Relaxed crystal structures

ScSb (Fm-3m), relaxed in PBE:
{"group": "Fm-3m", "cell": {"a": 5.887}, "sites": [["Sc", "4a", 0, 0, 0], ["Sb", "4b", 0.5, 0.5, 0.5]]}

ScSb (P63/mmc), no spin, relaxed in PBE:
{"group": "P6_3/mmc", "cell": {"a": 4.159, "c": 6.961}, "sites": [["Sc", "2a", 0, 0, 0], ["Sb", "2c", "1/3", "2/3", 0.25]]}

YAs (P63/mmc), no spin, relaxed in PBE:
{"group": "P6_3/mmc", "cell": {"a": 4.08, "c": 7.107}, "sites": [["Y", "2a", 0, 0, 0], ["As", "2c", "1/3", "2/3", 0.25]]}

YSi (Fm-3m), relaxed in PBE:
{"group": "Fm-3m", "cell": {"a": 5.815}, "sites": [["Y", "4a", 0, 0, 0], ["Si", "4b", 0.5, 0.5, 0.5]]}

LaIr (Fm-3m), relaxed in PBE:
{"group": "Fm-3m", "cell": {"a": 5.921}, "sites": [["La", "4a", 0, 0, 0], ["Ir", "4b", 0.5, 0.5, 0.5]]}

GdPt (Fm-3m), relaxed in PBE:
{"group": "Fm-3m", "cell": {"a": 5.818}, "sites": [["Gd", "4a", 0, 0, 0], ["Pt", "4b", 0.5, 0.5, 0.5]]}

LaRh (Fm-3m), relaxed in PBE:
{"group": "Fm-3m", "cell": {"a": 5.853}, "sites": [["La", "4a", 0, 0, 0], ["Rh", "4b", 0.5, 0.5, 0.5]]}
